Relaxed structures from a DFT study of a free-standing (111) film of 5 cation layers cut from polar orthorhombic (Pca21) Hf0.5Zr0.5O2; polar axis c, Hf and Zr in alternate planes, with 1 × (3 O replaced by 2 N) on each face per 45 Å² cell

They can include metastable forms, forms that only their symmetry keeps from distorting, and reference structures, such as a clean host or a free molecule. Many lattices were held, and may come from another functional. Learned potentials proposed many of the starting structures, and made any amorphous part.

A film (10 Hf, 4 N, 34 O and 10 Zr atoms), relaxed in r2SCAN+rVV10:
58
Lattice="7.1419 0 0 3.5415 6.3552 0 0 0 27.5" pbc="T T F"
N 5.116 5.874 7.012
O 8.753 4.97 7.065
O 3.323 2.636 7.22
O 7.027 2.596 7.223
Zr 1.612 1.46 7.659
Zr 3.465 4.834 7.813
Hf 6.884 4.803 7.784
Hf 5.158 1.825 8
O 3.634 0.42 8.461
O 5.189 3.775 8.497
O 6.69 0.407 8.68
O 1.658 1.744 9.691
N 7.215 4.579 9.893
O 4.981 1.865 9.99
O 3.301 4.497 10.058
Zr 3.495 0.444 10.571
Hf 7.055 0.433 10.745
Zr 5.435 3.777 10.664
Hf 8.778 3.537 10.883
O 5.248 5.869 11.239
O 7.023 2.344 11.48
O 8.799 6.192 11.478
O 2.998 2.182 11.829
O 5.162 3.617 12.718
O 8.279 4.049 12.775
O 7.208 0.283 13.027
O 3.375 0.155 13.482
Zr 7.025 2.519 13.643
Hf 5.207 5.457 13.723
Zr 8.929 5.78 13.689
Hf 3.545 2.311 13.799
O 5.358 1.492 14.345
O 3.35 4.33 14.319
O 1.619 2.084 14.54
O 6.446 4.144 14.851
O 4.684 6.054 15.592
O 8.717 5.558 15.745
O 3.605 2.307 16.041
Zr 3.449 4.518 16.459
O 6.933 2.205 16.605
Zr 1.754 1.384 16.681
Hf 5.18 1.083 16.844
Hf 7.066 4.343 16.816
N 3.286 0.011 17.322
O 8.965 3.638 17.532
O 5.045 3.947 17.555
O 10.331 6.151 17.724
O 1.654 1.428 18.831
N 5.016 1.421 18.866
O 6.997 4.389 18.973
Zr 3.339 0.109 19.319
Hf 6.873 0.36 19.65
Zr 5.216 3.37 19.623
Hf 8.67 3.376 19.669
O 4.936 5.54 20.119
O 8.927 5.442 20.212
O 3.36 3.067 20.369
O 6.996 2.348 20.488

A film (10 Hf, 4 N, 34 O and 10 Zr atoms), relaxed in r2SCAN+rVV10:
58
Lattice="7.1419 0 0 3.5415 6.3552 0 0 0 27.4" pbc="T T F"
O 8.77 4.825 6.994
O 5.065 5.866 6.997
O 7.017 2.583 7.157
O 3.317 2.67 7.176
Zr 1.627 1.498 7.65
Zr 3.411 4.813 7.845
Hf 6.929 4.76 7.765
Hf 5.146 1.842 7.924
O 3.646 0.391 8.253
O 5.195 3.824 8.408
O 6.589 0.368 8.591
N 1.641 1.641 9.623
N 7.25 4.586 9.799
O 4.861 1.932 9.868
O 3.294 4.503 9.999
Zr 3.463 0.46 10.463
Zr 5.465 3.754 10.625
Hf 7.127 0.421 10.697
Hf 8.792 3.429 10.799
O 5.292 5.8 11.242
O 6.974 2.35 11.395
O 8.789 6.324 11.418
O 2.993 2.171 11.796
O 5.154 3.585 12.66
O 8.243 4.07 12.662
O 7.236 0.3 12.931
O 3.375 0.169 13.478
Zr 7.03 2.529 13.583
Hf 5.216 5.45 13.648
Zr 8.931 5.788 13.582
Hf 3.569 2.308 13.759
O 3.348 4.343 14.226
O 5.388 1.482 14.3
O 1.623 2.129 14.48
O 6.428 4.138 14.784
O 4.671 6.078 15.502
O 8.712 5.547 15.658
O 3.617 2.322 15.967
Zr 3.449 4.532 16.375
O 6.936 2.217 16.544
Zr 1.755 1.397 16.605
Hf 7.074 4.352 16.742
Hf 5.188 1.075 16.757
N 3.287 0.022 17.239
O 8.975 3.647 17.459
O 5.045 3.972 17.478
O 10.329 6.159 17.642
O 1.655 1.436 18.752
N 5.019 1.43 18.781
O 7.003 4.402 18.893
Zr 3.342 0.123 19.238
Zr 5.217 3.382 19.537
Hf 6.874 0.373 19.57
Hf 8.674 3.387 19.592
O 4.936 5.55 20.038
O 8.932 5.453 20.135
O 3.363 3.072 20.289
O 6.998 2.359 20.406

A film (10 Hf, 4 N, 34 O and 10 Zr atoms), relaxed in r2SCAN+rVV10:
58
Lattice="7.1419 0 0 3.5415 6.3552 0 0 0 27.5" pbc="T T F"
N 5.118 5.867 7.014
O 8.75 4.964 7.072
O 3.323 2.628 7.22
O 7.026 2.59 7.227
Zr 1.611 1.453 7.66
Zr 3.465 4.827 7.815
Hf 6.881 4.798 7.791
Hf 5.157 1.818 8.004
O 3.631 0.415 8.47
O 5.186 3.768 8.502
O 6.692 0.401 8.679
O 1.654 1.744 9.694
N 7.209 4.572 9.902
O 4.992 1.855 9.995
O 3.296 4.489 10.055
Zr 3.491 0.439 10.58
Hf 7.049 0.434 10.744
Zr 5.429 3.772 10.673
Hf 8.777 3.529 10.881
O 5.24 5.868 11.232
O 7.022 2.339 11.492
O 8.797 6.182 11.48
O 3.008 2.181 11.829
O 5.16 3.617 12.73
O 8.295 4.033 12.78
O 7.202 0.277 13.036
O 3.378 0.153 13.476
Zr 7.028 2.516 13.653
Zr 8.931 5.766 13.681
Hf 3.542 2.317 13.806
Hf 5.206 5.46 13.752
O 3.354 4.329 14.346
O 5.357 1.487 14.387
O 1.622 2.07 14.534
O 6.462 4.145 14.848
O 4.697 6.051 15.621
O 8.716 5.568 15.731
O 3.604 2.306 16.045
Zr 3.447 4.522 16.504
O 6.922 2.194 16.604
Zr 1.766 1.397 16.703
Hf 5.187 1.064 16.757
Hf 7.053 4.344 16.827
N 3.318 0.026 17.339
O 8.94 3.618 17.502
O 5.051 3.939 17.561
O 10.275 6.17 17.742
O 1.673 1.413 18.825
O 4.994 1.453 18.785
O 7.005 4.416 18.957
Zr 3.346 0.088 19.348
Hf 6.922 0.371 19.705
Hf 8.615 3.341 19.715
Zr 5.255 3.383 19.694
O 4.988 5.545 20.148
O 8.864 5.537 20.203
O 3.363 3.007 20.335
N 6.928 2.332 20.486
